Relaxed point defects in CaHf4N6 (Cmcm)

Each is one defect in a periodic cell, named by the atoms that it adds and removes. Nearby atoms may have rearranged, and its site needn't be the most stable one. Unless it was free, the lattice is the bulk crystal's, which may come from another functional.

One N vacancy (Ca10Hf40N59), relaxed in r2SCAN:
109
Lattice="-7.9426 -5.295 0 7.9426 -5.295 0 0 -10.5899 16.5449" pbc="T T T"
N -1.6 -5.298 0.011
N 1.6 -5.298 0.011
N 0 -0.045 0.059
Hf -1.65 -9.141 0.771
Hf 1.65 -9.141 0.771
Hf -3.152 -3.934 0.788
Hf 0 -3.919 0.788
Hf 3.152 -3.934 0.788
N -3.175 -7.752 1.336
N 3.175 -7.752 1.336
N 0 -7.739 1.298
N -1.578 -2.434 1.333
N 1.578 -2.434 1.333
Hf 0 -11.534 1.906
Hf -4.799 -6.412 2.319
Hf -1.591 -6.396 2.318
Hf 1.591 -6.396 2.318
Hf 4.799 -6.412 2.319
N -1.554 -10.29 2.535
N 1.554 -10.29 2.535
N -3.185 -4.999 2.56
N 0 -4.967 2.575
N 3.185 -4.999 2.56
Ca -3.168 -8.971 4.136
Ca 0 -9.013 4.136
Ca 3.168 -8.971 4.136
N -4.886 -7.266 4.136
N 4.886 -7.266 4.136
N -1.599 -7.23 4.136
N 1.599 -7.23 4.136
Ca -1.678 -3.837 4.136
Ca 1.678 -3.837 4.136
N -4.757 -10.294 5.713
N -1.554 -10.29 5.737
N 1.554 -10.29 5.737
N 4.757 -10.294 5.713
N 0 -4.967 5.697
Hf -3.144 -11.707 5.953
Hf 3.144 -11.707 5.953
Hf -1.591 -6.396 5.954
Hf 1.591 -6.396 5.954
Hf 0 -11.534 6.367
N -1.578 -13.024 6.939
N 1.578 -13.024 6.939
N -3.175 -7.752 6.936
N 3.175 -7.752 6.936
N 0 -7.739 6.974
Hf 0 -14.509 7.484
Hf -4.791 -9.229 7.484
Hf 4.791 -9.229 7.484
Hf -1.65 -9.141 7.501
Hf 1.65 -9.141 7.501
N 0 -10.635 8.214
N -6.343 -10.593 8.261
N -3.169 -10.589 8.275
N 3.169 -10.589 8.275
N 6.343 -10.593 8.261
Hf 0 -6.665 9.042
Hf -4.782 -11.954 9.067
Hf -1.633 -12.006 9.127
Hf 1.633 -12.006 9.127
Hf 4.782 -11.954 9.067
N -3.167 -13.432 9.582
N 0 -13.428 9.591
N 3.167 -13.432 9.582
N -1.592 -8.163 9.571
N 1.592 -8.163 9.571
Hf -1.583 -14.8 10.611
Hf 1.583 -14.8 10.611
Hf -3.178 -9.48 10.595
Hf 0 -9.459 10.604
Hf 3.178 -9.48 10.595
N 0 -16.194 10.818
N -4.765 -10.897 10.822
N -1.577 -10.885 10.823
N 1.577 -10.885 10.823
N 4.765 -10.897 10.822
N -4.765 -13.936 12.409
N -1.588 -13.94 12.409
N 1.588 -13.94 12.409
N 4.765 -13.936 12.409
Ca -6.35 -12.196 12.409
Ca -3.179 -12.195 12.409
Ca 0 -12.193 12.409
Ca 3.179 -12.195 12.409
Ca 6.35 -12.196 12.409
N 0 -8.628 12.409
N -3.178 -16.192 13.996
N 0 -16.194 13.999
N 3.178 -16.192 13.996
N -1.577 -10.885 13.994
N 1.577 -10.885 13.994
Hf -4.765 -14.775 14.222
Hf -1.583 -14.8 14.207
Hf 1.583 -14.8 14.207
Hf 4.765 -14.775 14.222
Hf 0 -9.459 14.213
N -1.592 -18.753 15.246
N 1.592 -18.753 15.246
N -3.167 -13.432 15.235
N 0 -13.428 15.226
N 3.167 -13.432 15.235
Hf -1.633 -12.006 15.69
Hf 1.633 -12.006 15.69
Hf 0 -17.255 15.776
Hf -3.16 -17.248 15.75
Hf 3.16 -17.248 15.75
N -4.774 -15.884 16.543
N 4.774 -15.884 16.543
